Relaxed point defects in RuMg8Tl3F27N6H24 (P1)

Each is one defect in a periodic cell, named by the atoms that it adds and removes. Nearby atoms may have rearranged, and its site needn't be the most stable one. Unless it was free, the lattice is the bulk crystal's, which may come from another functional.

N in place of one Ru atom (F27H24Mg8N7Tl3, charge -1), loosely relaxed in r2SCAN:
69
Lattice="3.6363 2.3782 7.9669 9.0947 0.0415 -0.0144 3.6762 8.3855 -0.0367" pbc="T T T"
F 10.914 4.243 -0.032
H 9.246 3.648 0.165
H 2.624 2.21 0.353
N 8.34 3.236 0.424
F 5.752 7.482 0.45
H 2.32 0.669 0.931
F 5.552 2.528 0.905
Mg 7.438 6.715 0.885
H 8.532 2.359 0.963
H 7.811 3.896 1.009
F 11.755 6.6 0.976
N 2.585 1.642 1.203
F 9.149 5.925 1.411
H 3.49 1.656 1.673
F 6.529 5.081 1.712
H 1.861 2.028 1.815
Mg 10.949 5.091 1.832
F 9.019 1.202 2.009
F 3.704 4.284 2.15
H 3.844 6.931 2.118
Tl 10.297 8.526 2.149
H 5.349 7.522 2.52
Mg 5.518 3.596 2.618
F 7.337 7.781 2.599
F 10.029 3.592 2.705
N 4.506 7.091 2.904
H 8.66 5.726 3.095
F 7.268 2.912 3.266
H 4.762 6.206 3.362
F 4.584 2.012 3.578
F 10.921 6.249 3.576
H 13.156 7.757 3.569
Mg 9.083 2.095 3.681
H 7.794 4.52 3.856
N 8.253 5.431 3.991
F 10.927 1.279 4.087
F 5.491 4.807 4.25
H 7.568 6.123 4.304
Mg 7.331 8.791 4.26
F 11.891 8.842 4.477
H 8.99 5.351 4.696
Tl 11.997 3.986 4.811
F 9.104 8.065 4.897
H 5.861 1.935 4.999
F 6.458 7.295 5.195
Mg 10.936 7.269 5.307
F 9.016 3.054 5.394
H 7.247 2.546 5.684
F 12.799 6.533 5.695
H 14.062 9.246 5.797
N 6.278 2.273 5.869
Mg 5.585 5.789 6.055
H 5.737 3.099 6.241
F 10.114 5.542 6.212
F 7.033 9.757 6.299
H 13.181 8.031 6.508
F 7.374 4.99 6.594
H 9.934 9.932 6.552
N 13.629 8.939 6.673
F 4.913 4.259 6.86
H 12.927 9.631 6.961
N 12.293 2.755 7.076
Mg 8.996 4.062 7.102
F 11.005 8.142 7.082
F 10.777 2.872 7.445
H 14.337 8.867 7.415
H 11.431 5.452 7.542
Tl 8.224 7.581 7.655
F 11.934 10.76 7.913

N in place of one Ru atom (F27H24Mg8N7Tl3, charge -3), loosely relaxed in r2SCAN:
69
Lattice="3.6363 2.3782 7.9669 9.0947 0.0415 -0.0144 3.6762 8.3855 -0.0367" pbc="T T T"
F 4.462 0.073 0.015
F 10.912 4.173 0.025
H 9.221 3.768 0.184
N 8.333 3.31 0.42
F 5.742 7.436 0.445
H 2.427 2.313 0.469
H 2.589 0.683 0.805
Mg 7.47 6.726 0.822
H 8.538 2.422 0.914
F 5.248 2.721 0.861
H 7.758 3.93 1.007
F 11.858 6.533 1.124
N 2.456 1.618 1.216
F 9.163 5.903 1.416
H 1.519 1.576 1.659
F 6.552 5.079 1.698
H 3.191 1.845 1.883
Mg 10.976 5.049 1.937
F 9.062 1.229 2.043
Tl 10.344 8.451 2.091
F 3.665 4.28 2.243
H 3.899 6.891 2.161
Mg 5.461 3.595 2.597
H 5.436 7.433 2.598
F 7.349 7.726 2.568
F 9.969 3.605 2.76
N 4.562 7.044 2.955
H 8.633 5.721 3.072
F 7.263 2.888 3.219
F 4.647 1.922 3.416
H 4.763 6.152 3.424
F 10.96 6.159 3.606
H 13.231 7.734 3.608
Mg 9.129 2.082 3.737
H 7.825 4.477 3.823
F 5.548 9.563 3.939
N 8.255 5.397 3.968
F 5.508 4.752 4.24
Mg 7.4 8.744 4.243
H 7.551 6.057 4.312
F 11.888 8.819 4.44
H 9.01 5.34 4.658
F 9.209 7.917 4.728
H 5.851 1.933 4.936
F 6.453 7.187 5.088
Tl 11.983 3.626 5.153
Mg 10.983 7.196 5.293
F 8.97 3.083 5.41
H 7.25 2.529 5.647
F 12.779 6.45 5.679
N 6.284 2.237 5.81
H 14.179 8.816 5.79
F 7.542 9.615 5.903
Mg 5.509 5.765 6.026
H 5.713 3.021 6.223
F 10.031 5.601 6.184
H 9.94 9.855 6.444
F 7.274 4.999 6.501
H 12.753 9.082 6.503
N 13.743 9.033 6.678
F 4.874 4.181 6.808
F 10.981 8.143 7.045
Mg 8.84 4.12 7.123
H 14.9 10.352 7.169
H 13.892 8.243 7.289
N 11.795 2.808 7.383
H 11.443 5.489 7.535
Tl 8.115 7.753 7.525
F 10.521 3.624 7.875

N in place of one Ru atom (F27H24Mg8N7Tl3, charge -2, atomic moments summing to 0.7 μB), loosely relaxed in r2SCAN:
69
Lattice="3.6363 2.3782 7.9669 9.0947 0.0415 -0.0144 3.6762 8.3855 -0.0367" pbc="T T T"
F 10.919 4.204 -0.024
H 9.263 3.783 0.212
H 2.595 2.253 0.402
F 5.755 7.495 0.447
N 8.365 3.346 0.461
H 2.37 0.671 0.918
F 5.311 2.681 0.877
Mg 7.452 6.718 0.85
H 8.567 2.461 0.972
H 7.804 3.981 1.041
F 11.797 6.547 1.024
N 2.574 1.648 1.224
F 9.174 5.931 1.402
H 3.461 1.719 1.728
F 6.537 5.1 1.71
H 1.801 1.955 1.821
Mg 10.979 5.054 1.901
F 9.036 1.215 2
H 3.892 6.918 2.123
F 3.683 4.302 2.204
Tl 10.307 8.501 2.161
Mg 5.473 3.607 2.609
H 5.42 7.439 2.599
F 7.336 7.741 2.565
F 10.007 3.583 2.736
N 4.533 7.053 2.931
H 8.629 5.734 3.075
F 7.272 2.898 3.238
F 4.633 1.929 3.426
H 4.715 6.154 3.393
F 10.988 6.178 3.591
H 13.194 7.743 3.581
Mg 9.092 2.077 3.697
H 7.826 4.481 3.825
N 8.257 5.403 3.972
F 14.599 9.612 4.012
Mg 7.394 8.718 4.244
F 5.489 4.741 4.271
H 7.546 6.056 4.321
F 11.921 8.825 4.478
H 9.018 5.351 4.654
F 9.212 7.928 4.742
H 5.821 1.928 4.968
Tl 11.99 3.679 5.036
F 6.433 7.18 5.131
Mg 10.976 7.216 5.297
F 9.024 3.056 5.423
H 7.208 2.583 5.64
F 12.816 6.551 5.739
N 6.26 2.254 5.832
H 14.205 9.254 5.776
F 7.506 9.573 5.907
Mg 5.516 5.712 6.051
F 10.046 5.609 6.185
H 5.665 3.01 6.255
F 7.265 4.928 6.54
H 9.972 9.876 6.472
H 13.333 8.068 6.572
N 13.754 8.998 6.664
F 4.759 4.169 6.855
H 13.019 9.685 6.88
Mg 8.904 4.149 7.112
F 11.028 8.166 7.053
N 11.638 2.653 7.229
H 14.463 9.039 7.416
Tl 8.161 7.709 7.52
H 11.474 5.526 7.578
F 10.625 3.622 7.851
F 11.928 10.757 7.891

N in place of one H atom (F27H23Mg8N7RuTl3, charge +2), loosely relaxed in r2SCAN:
69
Lattice="3.6363 2.3782 7.9669 9.0947 0.0415 -0.0144 3.6762 8.3855 -0.0367" pbc="T T T"
F 8.368 8.361 -0.004
H 9.069 3.892 0.175
H 2.997 2.127 0.405
N 8.17 3.465 0.417
F 12.062 6.927 0.683
F 5.458 7.469 0.815
F 5.509 2.568 0.858
H 8.362 2.603 0.932
Mg 7.392 6.82 0.902
H 7.602 4.104 0.991
H 2.454 0.834 1.329
F 9.169 6.023 1.316
N 2.744 1.813 1.351
F 9.182 1.039 1.601
H 1.98 2.387 1.723
Mg 10.907 5.113 1.736
F 6.485 5.165 1.681
H 3.55 1.899 1.973
F 3.662 4.387 2.118
Tl 10.049 8.618 2.152
H 3.883 6.942 2.407
Mg 5.485 3.635 2.566
F 9.997 3.566 2.608
F 7.318 7.805 2.605
H 5.405 7.42 2.865
H 8.602 5.757 3.088
F 7.271 2.815 3.157
N 4.545 6.972 3.183
F 10.963 6.187 3.409
F 4.545 1.99 3.531
H 4.762 6.017 3.498
Mg 9.089 2.128 3.61
H 7.737 4.468 3.701
N 8.159 5.374 3.93
H 13.259 7.519 3.965
F 14.496 9.606 3.987
H 7.44 6.021 4.277
Mg 7.284 8.694 4.333
F 5.394 4.631 4.358
Tl 11.802 3.83 4.727
H 8.854 5.236 4.666
F 11.71 8.954 4.738
F 9.109 7.934 4.787
H 5.23 2.239 4.951
Mg 10.792 6.993 5.159
F 6.385 7.165 5.22
H 6.898 2.66 5.402
F 8.955 3.029 5.361
N 5.925 2.455 5.715
F 12.67 6.549 5.709
H 14.075 9.383 5.72
H 11.4 8.914 5.86
Mg 5.44 5.683 6.128
F 7.289 9.748 6.053
F 9.998 5.503 6.164
H 13.336 8.108 6.509
N 13.764 9.031 6.633
F 7.201 4.848 6.683
F 10.988 8.458 6.84
N 5.725 2.552 6.914
Mg 8.958 4.001 7.083
F 4.33 4.271 7.083
H 13.101 9.687 7.068
H 14.571 8.944 7.253
F 11.172 3.118 7.412
H 11.298 5.603 7.53
Tl 8.213 7.306 7.492
Ru 3.91 2.411 7.801
F 14.522 6.677 7.903

N in place of one H atom (F27H23Mg8N7RuTl3, charge -2), loosely relaxed in r2SCAN:
69
Lattice="3.6363 2.3782 7.9669 9.0947 0.0415 -0.0144 3.6762 8.3855 -0.0367" pbc="T T T"
F 8.331 8.339 -0.039
H 9.193 3.79 0.148
Ru 3.753 7.401 0.307
N 8.302 3.355 0.421
F 5.822 7.798 0.433
H 3.001 2.344 0.483
F 10.896 6.712 0.573
H 8.535 2.479 0.942
F 5.523 2.556 0.941
Mg 7.427 6.784 0.881
H 2.368 0.911 1.036
H 7.786 4.006 1.019
N 2.699 1.848 1.323
F 8.949 5.805 1.564
F 6.376 5.184 1.705
H 1.946 2.376 1.774
F 9.085 1.372 1.928
Mg 11.026 5.25 1.925
N 3.671 6.815 1.949
H 3.482 1.777 1.974
Tl 10.295 8.663 2.088
F 3.654 4.189 2.207
Mg 5.48 3.625 2.634
F 7.338 7.81 2.639
H 5.537 7.527 2.667
F 10.095 3.665 2.752
N 4.678 7.079 3.007
H 8.526 5.661 3.106
F 7.273 2.954 3.223
F 4.634 1.975 3.534
H 4.924 6.201 3.488
Mg 9.111 2.155 3.626
F 10.811 6.16 3.674
H 13.307 7.747 3.659
F 1.883 1.237 4
H 7.746 4.497 4.003
N 8.202 5.411 4.059
F 5.464 4.723 4.333
H 7.538 6.107 4.409
Mg 7.385 8.774 4.363
F 11.873 8.822 4.361
H 9.006 5.369 4.688
H 5.832 2.023 4.909
F 9.139 8 4.87
Tl 11.943 3.767 5.088
F 6.418 7.187 5.224
Mg 10.919 7.236 5.281
F 8.99 3.046 5.357
H 14.141 9.342 5.543
H 7.193 2.675 5.634
F 12.771 6.491 5.69
N 6.281 2.244 5.803
H 13.229 8.057 6.08
F 7.381 9.739 6.064
Mg 5.521 5.646 6.151
F 10.103 5.562 6.193
H 5.671 2.902 6.334
N 13.557 8.998 6.307
H 10.09 9.77 6.303
H 12.768 9.624 6.444
F 7.295 4.754 6.641
F 4.695 4.1 6.913
F 10.945 8.232 7.038
Mg 9.092 3.985 7.145
H 14.075 8.98 7.21
F 10.851 3.255 7.424
Tl 8.231 7.304 7.549
H 11.377 5.512 7.565
F 5.461 6.544 7.945

N in place of one H atom (F27H23Mg8N7RuTl3, charge -4), loosely relaxed in r2SCAN:
69
Lattice="3.6363 2.3782 7.9669 9.0947 0.0415 -0.0144 3.6762 8.3855 -0.0367" pbc="T T T"
F 2.014 4.425 0.054
H 8.893 3.841 0.294
H 3.085 2.303 0.476
N 7.999 3.398 0.498
F 5.733 7.426 0.647
H 2.425 0.807 0.688
F 5.464 2.586 0.918
Mg 7.457 6.725 0.878
H 8.237 2.541 1.012
H 7.384 4.026 1.026
F 11.729 6.694 1.074
N 2.668 1.694 1.186
F 9.155 5.943 1.419
H 1.796 2.132 1.495
F 6.509 5.124 1.773
Mg 10.972 5.066 1.916
F 8.953 1.14 2.003
H 3.319 1.571 1.965
F 3.775 4.356 2.036
Tl 10.281 8.586 2.069
H 12.789 6.92 2.341
H 5.225 7.406 2.269
F 9.804 3.551 2.466
Mg 5.44 3.559 2.637
F 7.429 7.711 2.611
N 4.523 7.066 2.94
H 8.601 5.74 3.113
F 7.226 2.884 3.25
F 4.532 1.895 3.425
H 4.854 6.21 3.408
F 10.911 6.383 3.525
Mg 9.126 2.078 3.646
H 13.394 7.819 3.617
H 7.835 4.452 3.838
N 8.259 5.372 4.006
F 5.494 9.481 3.956
F 5.451 4.803 4.132
Mg 7.338 8.645 4.289
H 7.55 6.011 4.41
F 11.92 8.867 4.513
Tl 11.79 3.838 4.684
H 9.045 5.298 4.66
H 5.913 1.847 4.843
F 9.174 7.927 4.824
F 6.464 7.019 5.131
Mg 11.016 7.235 5.298
F 8.967 3.023 5.383
H 7.311 2.185 5.647
F 12.862 6.584 5.664
N 6.304 2.051 5.774
F 7.235 9.378 6.027
H 14.393 9.499 6.019
Mg 5.55 5.235 6.075
F 10.073 5.626 6.18
H 13.495 8.109 6.345
H 9.868 9.57 6.28
N 5.726 3.165 6.439
F 7.502 5.125 6.717
N 13.803 9.025 6.708
Ru 3.813 3.003 6.818
H 13.006 9.623 6.949
Mg 9.038 4.016 7.121
F 11.079 8.122 7.098
F 10.68 3.194 7.633
F 13.559 4.838 7.583
H 11.209 5.518 7.573
Tl 8.144 7.603 7.597
H 14.381 8.892 7.55
F 11.924 10.688 7.919

N in place of one H atom (F27H23Mg8N7RuTl3, charge +1, atomic moments summing to 1 μB), loosely relaxed in r2SCAN:
69
Lattice="3.6363 2.3782 7.9669 9.0947 0.0415 -0.0144 3.6762 8.3855 -0.0367" pbc="T T T"
F 8.326 8.329 0.013
H 9.075 3.857 0.158
H 3.088 2.138 0.419
N 8.173 3.439 0.409
F 5.303 7.092 0.74
F 5.52 2.556 0.883
H 8.367 2.559 0.89
F 11.776 6.691 0.894
Mg 7.301 6.77 0.892
H 7.627 4.065 1.016
F 9.076 5.997 1.343
H 2.591 0.876 1.411
N 2.821 1.865 1.375
F 9.342 1.106 1.517
H 2.018 2.414 1.699
F 6.514 5.088 1.714
Mg 10.892 5.143 1.719
H 3.604 2.016 2.014
F 3.664 4.334 2.14
Tl 10.128 8.56 2.067
H 12.895 7.024 2.32
Mg 5.507 3.601 2.589
F 9.979 3.571 2.579
F 7.19 7.823 2.559
H 5.307 7.504 2.841
F 7.305 2.803 3.146
H 8.586 5.734 3.093
N 4.463 7 3.118
H 4.726 6.034 3.352
F 4.59 1.993 3.52
F 10.895 6.137 3.471
Mg 9.106 2.135 3.608
H 7.723 4.464 3.738
N 8.143 5.376 3.947
H 13.164 7.447 3.951
F 14.505 9.612 3.985
F 5.401 4.677 4.308
H 7.42 6.028 4.275
Mg 7.32 8.722 4.299
Tl 11.772 3.807 4.681
H 8.835 5.26 4.689
F 11.716 8.983 4.713
F 9.085 7.902 4.76
H 5.461 2.36 5.04
Mg 10.763 7.001 5.182
F 6.378 7.188 5.195
F 8.953 3.025 5.373
H 7.109 2.717 5.611
F 12.674 6.652 5.65
N 6.114 2.531 5.823
H 11.402 8.922 5.821
H 14.161 9.427 5.802
F 7.38 9.802 5.993
Mg 5.422 5.685 6.074
F 10.007 5.508 6.185
H 13.404 8.118 6.502
F 13.174 4.402 6.741
F 7.228 4.839 6.696
N 13.792 9.05 6.681
F 10.974 8.435 6.799
N 5.774 2.589 7.024
Mg 9.086 3.955 7.132
H 13.072 9.678 7.059
H 14.535 9.002 7.396
F 10.985 3.113 7.512
H 11.281 5.602 7.529
Tl 8.111 7.299 7.518
Ru 4.078 2.523 7.687
F 14.456 6.585 7.888

N in place of one H atom (F27H23Mg8N7RuTl3, charge -1, atomic moments summing to 1 μB), loosely relaxed in r2SCAN:
69
Lattice="3.6363 2.3782 7.9669 9.0947 0.0415 -0.0144 3.6762 8.3855 -0.0367" pbc="T T T"
F 10.923 4.242 -0.026
F 8.313 8.353 -0.03
H 9.202 3.781 0.159
N 8.31 3.344 0.418
Ru 3.674 7.546 0.407
F 5.79 7.805 0.423
H 3.058 2.342 0.481
F 10.887 6.766 0.631
H 8.523 2.446 0.892
F 5.51 2.614 0.89
Mg 7.407 6.779 0.873
H 2.397 0.925 1.035
H 7.803 3.971 1.047
N 2.732 1.857 1.319
F 8.943 5.798 1.533
F 6.348 5.203 1.689
H 1.98 2.4 1.757
F 9.122 1.217 1.853
Mg 10.974 5.194 1.887
H 3.5 1.778 1.986
N 3.741 6.746 1.964
F 3.63 4.182 2.213
Tl 10.121 8.692 2.159
Mg 5.473 3.637 2.625
F 7.321 7.818 2.647
F 10.062 3.604 2.695
H 5.565 7.535 2.707
N 4.693 7.077 3.018
H 8.521 5.655 3.09
F 7.275 2.916 3.17
H 4.931 6.202 3.522
F 4.619 1.985 3.559
Mg 9.106 2.1 3.575
F 10.836 6.158 3.625
H 13.269 7.747 3.64
F 1.873 1.228 4.017
H 7.757 4.475 3.973
N 8.198 5.396 4.04
F 5.469 4.74 4.324
F 11.896 8.786 4.323
H 7.523 6.082 4.386
Mg 7.368 8.783 4.405
H 8.996 5.358 4.676
H 5.841 2.055 4.906
F 9.135 7.989 4.869
Tl 11.944 3.778 5.078
F 6.425 7.197 5.246
F 9 3.03 5.334
Mg 10.932 7.226 5.261
H 7.227 2.683 5.602
H 14.105 9.325 5.559
F 12.772 6.478 5.694
N 6.31 2.268 5.791
H 13.213 8.036 6.134
F 7.394 9.748 6.142
F 10.05 5.611 6.227
Mg 5.532 5.66 6.159
H 5.715 2.936 6.331
N 13.527 8.99 6.334
H 10.115 9.789 6.285
H 12.729 9.608 6.456
F 7.36 4.854 6.673
F 4.73 4.109 6.926
F 10.916 8.232 7.025
Mg 9.135 3.955 7.135
H 14.043 9.003 7.233
F 10.92 3.225 7.472
Tl 8.27 7.297 7.526
H 11.379 5.546 7.554

N in place of one H atom (F27H23Mg8N7RuTl3, charge -3, atomic moments summing to 0.9 μB), loosely relaxed in r2SCAN:
69
Lattice="3.6363 2.3782 7.9669 9.0947 0.0415 -0.0144 3.6762 8.3855 -0.0367" pbc="T T T"
H 9.195 3.832 0.154
Ru 3.793 7.286 0.252
N 8.306 3.385 0.421
H 2.982 2.362 0.475
F 10.923 6.63 0.49
F 5.855 7.809 0.46
H 8.552 2.515 0.948
Mg 7.445 6.798 0.895
H 2.37 0.916 1.039
F 5.536 2.518 0.984
H 7.769 4.028 1.009
N 2.714 1.853 1.319
F 8.971 5.846 1.581
F 6.421 5.167 1.736
H 1.98 2.385 1.799
F 9.118 1.413 1.908
H 3.524 1.776 1.935
Mg 11.13 5.314 1.98
N 12.644 6.905 2.043
Tl 10.471 8.576 2.04
F 3.675 4.145 2.25
Mg 5.505 3.594 2.642
F 7.33 7.796 2.641
F 10.119 3.689 2.741
H 5.446 7.497 2.655
N 4.598 7.071 3.044
H 8.535 5.674 3.109
F 7.299 2.959 3.235
F 4.654 1.963 3.533
H 4.877 6.188 3.492
Mg 9.125 2.176 3.619
F 10.769 6.122 3.751
H 13.336 7.741 3.756
F 1.875 1.244 3.957
H 7.753 4.503 4.003
N 8.2 5.422 4.059
F 5.475 4.692 4.339
Mg 7.392 8.766 4.326
H 7.523 6.11 4.399
F 11.844 8.858 4.394
H 8.999 5.392 4.695
H 5.817 1.985 4.919
F 9.131 8.003 4.893
Tl 11.912 3.758 5.127
F 6.399 7.189 5.199
F 8.991 3.061 5.346
Mg 10.907 7.244 5.305
H 14.14 9.359 5.494
H 7.167 2.651 5.654
F 12.772 6.505 5.69
N 6.253 2.222 5.815
F 7.339 9.784 5.954
Mg 5.523 5.642 6.135
H 13.217 8.091 6.051
F 10.127 5.569 6.197
H 5.637 2.889 6.33
N 13.564 9.027 6.268
H 10.05 9.759 6.334
H 12.788 9.665 6.427
F 7.253 4.683 6.59
F 4.673 4.105 6.889
F 10.974 8.231 7.057
Mg 9.057 4.03 7.159
H 14.106 8.99 7.161
F 10.795 3.306 7.402
H 11.387 5.52 7.565
Tl 8.212 7.248 7.58
F 5.455 6.491 7.92
F 11.955 10.722 7.898

N in place of one Tl atom (F27H24Mg8N7RuTl2, charge +2, atomic moments summing to 1.8 μB), loosely relaxed in r2SCAN:
69
Lattice="3.6363 2.3782 7.9669 9.0947 0.0415 -0.0144 3.6762 8.3855 -0.0367" pbc="T T T"
F 10.888 4.307 0.108
H 9.041 3.937 0.218
F 5.393 7.677 0.331
N 8.146 3.471 0.398
H 3.021 2.153 0.465
F 5.455 2.555 0.721
Mg 7.403 6.769 0.841
F 11.919 6.84 0.835
H 8.309 2.623 0.945
H 7.562 4.109 0.956
H 2.401 0.841 1.306
N 2.71 1.812 1.381
F 9.166 6.006 1.379
F 9.017 1.032 1.595
F 6.397 5.17 1.72
H 1.959 2.407 1.768
H 3.495 1.845 2.039
Mg 10.954 5.076 1.95
H 4.091 6.921 2.145
F 3.727 4.364 2.231
Tl 10.023 8.521 2.239
Mg 5.476 3.479 2.39
F 7.209 7.77 2.546
F 9.984 3.5 2.593
H 8.617 5.746 3.034
H 5.537 7.163 2.97
F 7.244 2.886 3.109
N 4.53 6.985 3.066
F 4.624 1.977 3.461
H 4.331 6.101 3.525
F 11.003 6.205 3.526
Mg 9.138 2.059 3.615
H 13.165 7.776 3.593
H 7.836 4.459 3.736
N 8.262 5.377 3.926
F 14.579 9.608 3.978
H 7.591 6.045 4.319
Mg 7.303 8.807 4.269
F 11.908 8.787 4.328
H 9.044 5.268 4.583
F 4.984 4.433 4.683
F 9.115 8.001 4.786
H 5.843 1.995 4.907
N 3.823 3.881 5.234
F 6.468 7.217 5.154
Mg 10.945 7.164 5.229
F 8.966 3.022 5.307
H 7.383 2.447 5.432
N 6.455 2.102 5.722
F 12.84 6.531 5.799
H 14.106 9.436 5.754
F 7.32 9.762 6.14
F 10.007 5.585 6.159
H 10.26 9.581 6.154
Mg 5.58 6.039 6.315
H 13.137 8.203 6.317
H 6.091 2.767 6.397
F 7.065 4.803 6.636
N 13.632 9.061 6.588
F 4.28 3.933 6.689
Mg 9.002 3.998 6.986
F 10.888 8.195 7.033
H 12.949 9.741 6.951
H 14.295 8.843 7.334
F 10.885 3.143 7.434
H 11.288 5.634 7.489
Tl 8.335 7.354 7.459
Ru 12.635 2.395 7.851
F 11.833 10.748 7.863

N in place of one Tl atom (F27H24Mg8N7RuTl2, charge -2), loosely relaxed in r2SCAN:
69
Lattice="3.6363 2.3782 7.9669 9.0947 0.0415 -0.0144 3.6762 8.3855 -0.0367" pbc="T T T"
F 10.889 4.216 -0.031
F 8.286 8.33 -0.037
H 9.184 3.739 0.183
N 8.254 3.371 0.42
F 5.599 7.584 0.432
H 3.126 2.178 0.476
F 5.506 2.744 0.752
Mg 7.415 6.765 0.835
F 11.795 6.779 0.842
H 8.365 2.47 0.901
H 7.759 4.029 1.032
H 2.395 0.831 1.107
N 2.878 1.704 1.35
F 9.157 5.944 1.367
F 6.499 5.147 1.651
F 9.127 1.094 1.79
Mg 10.959 5.19 1.788
H 3.75 1.477 1.889
H 2.255 2.31 1.899
F 3.727 4.496 2.044
H 3.973 6.846 2.17
Mg 5.574 3.607 2.542
F 7.143 7.565 2.628
F 10.169 3.536 2.654
H 5.466 7.34 2.772
F 7.451 2.989 3.038
N 4.529 6.988 3.016
H 8.658 5.835 3.127
N 4.964 1.415 3.215
H 4.654 6.095 3.507
F 11.01 6.148 3.54
Mg 9.103 2 3.562
H 13.123 7.7 3.598
F 4.198 2.688 3.675
H 7.956 4.427 3.707
H 5.689 1.476 3.958
N 8.257 5.382 3.956
F 5.51 9.528 4.009
F 5.517 4.758 4.315
H 7.444 5.919 4.267
Mg 7.363 8.59 4.349
F 11.973 8.761 4.369
H 8.948 5.373 4.709
F 9.106 7.738 4.876
Tl 11.706 3.902 5.076
Mg 10.962 7.264 5.204
F 9.119 3.024 5.326
F 6.4 7.121 5.279
H 7.156 2.696 5.472
N 6.319 2.134 5.559
F 12.787 6.471 5.75
H 14.105 9.321 5.719
H 5.637 2.694 6.061
Mg 5.512 5.576 6.147
F 7.276 9.677 6.064
H 10.238 9.753 6.14
F 10.03 5.596 6.199
H 13.314 8.067 6.477
N 13.698 9.009 6.61
F 7.301 4.824 6.682
H 12.953 9.65 6.912
F 11.004 8.144 7.038
F 4.611 4.056 7.057
Mg 9.05 3.949 7.157
H 14.417 9.002 7.341
F 10.839 3.208 7.537
H 11.324 5.631 7.543
Tl 8.273 7.434 7.474
Ru 3.645 2.375 7.949

N in place of one Tl atom (F27H24Mg8N7RuTl2, charge -4), loosely relaxed in r2SCAN:
69
Lattice="3.6363 2.3782 7.9669 9.0947 0.0415 -0.0144 3.6762 8.3855 -0.0367" pbc="T T T"
H 8.907 3.804 0.009
N 8.111 3.316 0.422
F 5.483 7.503 0.396
F 5.254 2.538 0.84
F 11.783 6.72 0.799
Mg 7.25 6.753 0.814
H 2.724 2.527 0.939
H 8.441 2.529 1.006
H 7.569 3.966 1.003
F 8.998 5.946 1.196
H 1.698 1.368 1.411
Mg 10.829 5.126 1.554
F 8.934 1.013 1.663
N 2.503 1.913 1.715
F 6.298 5.126 1.669
H 3.275 1.258 1.786
F 3.589 4.469 2.073
H 4.006 6.829 2.14
Tl 10.181 8.629 2.248
F 9.77 3.745 2.423
Mg 5.217 3.522 2.58
F 7.282 7.64 2.588
H 5.249 7.636 2.927
F 6.987 2.891 2.981
H 8.552 5.648 3.027
N 4.437 7.029 3.046
F 10.708 6.188 3.14
H 7.601 4.332 3.464
H 4.732 6.149 3.486
F 4.624 1.839 3.593
H 12.83 7.58 3.635
Mg 10.533 2.706 3.825
N 8.091 5.181 3.81
F 5.633 9.246 3.977
F 5.342 4.627 4.273
H 7.449 5.825 4.285
F 11.633 8.176 4.411
Mg 7.378 8.579 4.359
H 3.397 4.215 4.491
H 8.791 4.837 4.468
H 5.909 1.874 4.825
N 11.526 4.173 4.76
F 9.048 7.637 4.774
Mg 10.998 6.39 5.038
F 9.021 3.099 5.183
F 6.441 6.946 5.184
H 7.467 2.31 5.307
N 6.556 1.938 5.622
H 11.612 3.859 5.722
F 12.809 6.337 5.839
H 10.39 9.393 6.016
F 7.49 9.561 6.044
Mg 5.448 5.462 6.118
H 13.302 8.228 6.062
H 6.141 2.573 6.312
F 9.815 5.526 6.367
N 13.605 9.134 6.4
F 7.211 4.661 6.521
H 14.524 9.014 6.811
F 4.661 3.866 6.947
Mg 8.946 3.849 7.066
F 10.765 8.12 7.105
H 12.987 9.373 7.165
Tl 8.222 7.346 7.408
F 10.771 3.231 7.513
H 11.14 5.35 7.641
Ru 7.273 10.684 7.821
F 5.433 6.45 7.86
F 11.721 10.73 7.92

Mg in place of one F atom (F26H24Mg9N6RuTl3, charge +1), loosely relaxed in r2SCAN:
69
Lattice="3.6363 2.3782 7.9669 9.0947 0.0415 -0.0144 3.6762 8.3855 -0.0367" pbc="T T T"
F 10.858 4.177 0
H 9.159 3.679 0.266
N 8.188 3.366 0.389
H 2.99 2.266 0.458
F 5.72 7.612 0.467
H 8.222 2.397 0.734
F 11.802 6.649 0.8
F 5.493 2.634 0.889
Mg 7.383 6.764 0.899
H 2.424 0.804 1.041
H 7.678 3.984 1.032
N 2.724 1.761 1.306
F 9.144 5.984 1.363
H 1.949 2.268 1.747
F 6.486 5.147 1.74
F 9.127 1.133 1.836
Mg 10.915 5.132 1.771
Tl 10.251 8.619 1.874
H 3.518 1.731 1.953
H 4.087 6.854 2.129
F 3.689 4.39 2.186
Mg 5.524 3.613 2.617
F 7.293 7.803 2.616
F 10.058 3.585 2.699
H 5.493 7.537 2.71
N 4.619 7.07 2.977
H 8.627 5.853 3.133
F 7.312 2.916 3.215
F 4.57 2.016 3.525
Mg 9.055 2.066 3.54
H 4.87 6.206 3.469
F 11.006 6.233 3.494
H 13.141 7.715 3.566
H 7.858 4.519 3.765
N 8.227 5.452 3.987
F 10.892 1.327 4.25
H 7.465 6.05 4.326
Mg 7.407 8.719 4.316
F 5.451 4.708 4.355
F 11.976 8.836 4.426
Tl 12.109 4.273 4.621
H 8.95 5.405 4.713
H 5.802 1.992 4.903
F 9.141 8.002 4.856
F 6.379 7.205 5.24
Mg 10.926 7.308 5.211
F 9.221 2.989 5.442
H 7.122 2.74 5.587
F 12.74 6.453 5.696
N 6.269 2.224 5.787
H 13.743 8.652 5.777
Mg 10.965 2.291 5.984
F 7.266 9.698 6.064
F 10.021 5.593 6.16
Mg 5.499 5.653 6.173
H 10.18 9.756 6.268
H 5.645 2.813 6.362
F 7.244 4.833 6.625
N 13.509 8.746 6.775
F 4.588 4.056 7.012
H 12.963 7.9 6.962
F 10.942 8.196 7.03
H 12.869 9.537 7.007
Mg 8.955 4.144 7.147
H 14.333 8.744 7.403
H 11.339 5.733 7.454
Tl 8.286 7.512 7.539
F 11.974 10.743 7.841
Ru 12.578 2.476 7.92
